Relaxed structures: Pm-3m HfRu(110) on P212121 Ag2SiO3(010)

3 cells of HfRu(110) on 1 of Ag2SiO3(010), with [1-10] along [100]; the film is strained by +3.0% and +0.0% in the plane and −0.8% along its normal. The learned potential PET-MAD placed the film on the substrate, for up to three pairs of terminations. DFT then relaxed up to 6 Å on each side of the interface, with the rest of the substrate held and the rest of the film rigid, and the same atoms of each slab alone.

The interface (28 Ag, 18 Hf, 42 O, 18 Ru and 14 Si atoms), relaxed in r2SCAN+rVV10:
120
Lattice="4.551 0 0 0 9.9527 0 0 0 51.2" pbc="T T F"
O 0.232 5.707 6.652
Ag 1.977 6.806 6.976
Si 4.211 5.603 8.136
O 3.061 4.461 8.348
Ag 0.621 8.758 8.432
O 3.551 7.104 8.472
O 0.782 5.334 9.325
O 1.323 2.733 9.478
Si 1.981 4.207 9.555
Ag 2.672 1.148 9.685
Ag 2.323 7.495 10.183
O 4.138 9.669 10.192
O 2.632 4.495 11.013
Ag 4.448 2.779 11.229
Ag 4.122 5.961 11.598
Si 0.222 9.335 11.633
O 0.863 7.844 11.732
O 1.373 0.5 11.983
O 3.651 9.441 12.829
O 3.203 2.099 13.078
Si 2.507 0.63 13.166
Ag 1.829 3.807 13.22
Ag 2.177 7.178 13.486
O 0.414 5.338 13.69
O 1.861 0.361 14.608
Ag 0.098 2.202 14.812
Si 4.32 5.606 15.132
Ag 0.446 8.783 15.078
O 3.623 7.075 15.22
O 3.176 4.465 15.469
O 0.9 5.488 16.328
O 1.348 2.877 16.576
Ag 2.722 1.169 16.719
Si 2.044 4.346 16.664
Ag 2.374 7.751 16.985
O 4.137 9.591 17.188
O 2.69 4.615 18.107
Ag 4.453 2.774 18.311
Ag 4.105 6.146 18.577
Si 0.231 9.322 18.631
O 0.928 7.854 18.719
O 1.375 0.512 18.968
O 3.651 9.441 19.826
O 3.203 2.099 20.075
Si 2.507 0.63 20.163
Ag 1.829 3.807 20.218
Ag 2.177 7.178 20.483
O 0.414 5.338 20.687
O 1.861 0.361 21.606
Ag 0.098 2.202 21.81
Si 4.32 5.606 22.13
Ag 0.446 8.783 22.075
O 3.623 7.075 22.218
O 3.176 4.465 22.466
O 0.9 5.488 23.325
O 1.348 2.877 23.574
Ag 2.722 1.169 23.716
Si 2.044 4.346 23.662
Ag 2.374 7.751 23.982
O 4.137 9.591 24.186
O 2.69 4.615 25.105
Ag 4.453 2.774 25.308
Ag 4.105 6.146 25.574
Si 0.231 9.322 25.629
O 0.928 7.854 25.717
O 1.365 0.519 25.931
O 3.649 9.478 26.815
O 3.058 2.143 26.985
Ag 1.805 4.071 27.13
Si 2.472 0.625 27.153
Ag 2.302 7.532 27.717
O 0.756 5.772 27.978
Ag 0.18 2.163 28.306
O 1.798 0.29 28.558
Si 4.526 6.037 29.343
O 3.833 7.452 29.493
O 3.432 4.809 29.552
O 1.462 3.053 29.825
Si 2.103 4.399 30.338
O 1.092 5.695 30.61
Ag 1.943 0.588 30.734
Ag 4.201 2.157 31.02
Ag 4.142 8.907 31.035
O 2.424 4.138 31.956
Hf 1.471 5.796 32.961
Hf 1.631 2.431 33.107
Ru 3.848 0.69 33.225
Hf 1.585 9.036 33.173
Ru 3.996 4.073 33.371
Ru 3.82 7.377 33.364
Ru 1.586 0.729 35.408
Hf 3.876 2.396 35.393
Ru 1.595 4.049 35.445
Hf 3.838 5.705 35.407
Hf 3.852 9.005 35.419
Ru 1.559 7.365 35.46
Ru 3.861 0.729 37.689
Hf 1.589 2.392 37.672
Ru 3.863 4.042 37.699
Hf 1.577 5.703 37.674
Ru 3.852 7.365 37.705
Hf 1.581 9.021 37.682
Ru 1.584 0.729 39.928
Hf 3.859 2.387 39.928
Ru 1.584 4.046 39.928
Hf 3.859 5.705 39.928
Ru 1.584 7.364 39.928
Hf 3.859 9.023 39.928
Ru 3.86 0.727 42.193
Hf 1.585 2.387 42.239
Ru 3.86 4.045 42.193
Hf 1.585 5.705 42.239
Ru 3.86 7.362 42.193
Hf 1.585 9.022 42.239
Ru 1.585 0.727 44.294
Ru 1.585 4.045 44.294
Ru 1.585 7.362 44.294
Hf 3.86 2.386 44.497
Hf 3.86 5.704 44.497
Hf 3.86 9.021 44.497

The slab of P212121 Ag2SiO3(010) alone (28 Ag, 42 O and 14 Si atoms), relaxed in r2SCAN+rVV10:
84
Lattice="4.551 0 0 0 9.9527 0 0 0 40.32" pbc="T T F"
O 0.232 5.707 7.417
Ag 1.977 6.806 7.741
Si 4.211 5.603 8.901
O 3.061 4.461 9.113
O 3.551 7.104 9.237
Ag 0.621 8.758 9.196
O 0.782 5.334 10.089
O 1.323 2.733 10.242
Si 1.981 4.207 10.32
Ag 2.672 1.148 10.45
Ag 2.323 7.495 10.947
O 4.138 9.669 10.957
O 2.632 4.495 11.777
Ag 4.448 2.779 11.993
Ag 4.122 5.961 12.363
Si 0.222 9.335 12.398
O 0.863 7.844 12.496
O 1.373 0.5 12.748
O 3.651 9.441 13.594
O 3.203 2.099 13.842
Si 2.507 0.63 13.93
Ag 1.829 3.807 13.985
Ag 2.177 7.178 14.25
O 0.414 5.338 14.454
O 1.861 0.361 15.373
Ag 0.098 2.202 15.577
Ag 0.446 8.783 15.842
Si 4.32 5.606 15.897
O 3.623 7.075 15.985
O 3.176 4.465 16.234
O 0.9 5.488 17.092
O 1.348 2.877 17.341
Si 2.044 4.346 17.429
Ag 2.722 1.169 17.483
Ag 2.374 7.751 17.749
O 4.137 9.591 17.953
O 2.69 4.615 18.872
Ag 4.453 2.774 19.076
Ag 4.105 6.146 19.341
Si 0.231 9.322 19.396
O 0.928 7.854 19.484
O 1.375 0.512 19.732
O 3.651 9.441 20.591
O 3.203 2.099 20.84
Si 2.507 0.63 20.928
Ag 1.829 3.807 20.982
Ag 2.177 7.178 21.248
O 0.414 5.338 21.452
O 1.861 0.361 22.37
Ag 0.098 2.202 22.574
Ag 0.446 8.783 22.84
Si 4.32 5.606 22.894
O 3.623 7.075 22.982
O 3.176 4.465 23.231
O 0.9 5.488 24.09
O 1.348 2.877 24.338
Si 2.044 4.346 24.426
Ag 2.722 1.169 24.481
Ag 2.374 7.751 24.747
O 4.137 9.591 24.951
O 2.69 4.615 25.869
Ag 4.453 2.774 26.073
Ag 4.105 6.146 26.339
Si 0.231 9.322 26.393
O 0.928 7.854 26.481
O 1.35 0.528 26.743
O 3.632 9.446 27.565
O 3.142 2.107 27.833
Si 2.491 0.619 27.923
Ag 1.835 3.979 27.953
Ag 2.169 7.175 28.329
O 0.37 5.467 28.534
O 1.861 0.288 29.367
Ag 0.049 2.439 29.383
Ag 0.377 8.828 29.858
Si 4.267 5.747 29.99
O 3.606 7.222 30.07
O 3.069 4.622 30.216
Ag 2.905 1.167 31.134
O 1.304 2.842 31.062
O 0.796 5.484 31.193
Si 1.948 4.34 31.401
Ag 4.258 3.136 32.583
O 2.514 4.255 32.889

The strained slab of Pm-3m HfRu(110) alone (18 Hf and 18 Ru atoms), relaxed in r2SCAN+rVV10:
36
Lattice="4.551 0 0 0 9.9527 0 0 0 25.6" pbc="T T F"
Hf 1.587 2.371 7.176
Hf 1.587 5.688 7.176
Hf 1.587 9.006 7.176
Ru 3.863 0.712 7.342
Ru 3.863 4.03 7.342
Ru 3.863 7.347 7.342
Ru 1.587 0.713 9.444
Hf 3.862 2.371 9.404
Ru 1.587 4.03 9.444
Hf 3.862 5.689 9.404
Ru 1.587 7.348 9.444
Hf 3.862 9.006 9.404
Ru 3.862 0.713 11.695
Hf 1.587 2.372 11.681
Ru 3.862 4.031 11.695
Hf 1.587 5.689 11.681
Ru 3.862 7.348 11.695
Hf 1.587 9.007 11.681
Ru 1.587 0.714 13.927
Hf 3.862 2.373 13.927
Ru 1.587 4.031 13.927
Hf 3.862 5.69 13.927
Ru 1.587 7.349 13.927
Hf 3.862 9.008 13.927
Ru 3.863 0.712 16.193
Hf 1.588 2.372 16.239
Ru 3.863 4.03 16.193
Hf 1.588 5.69 16.239
Ru 3.863 7.347 16.193
Hf 1.588 9.007 16.239
Ru 1.588 0.712 18.294
Ru 1.588 4.03 18.294
Ru 1.588 7.347 18.294
Hf 3.863 2.371 18.496
Hf 3.863 5.689 18.496
Hf 3.863 9.007 18.496
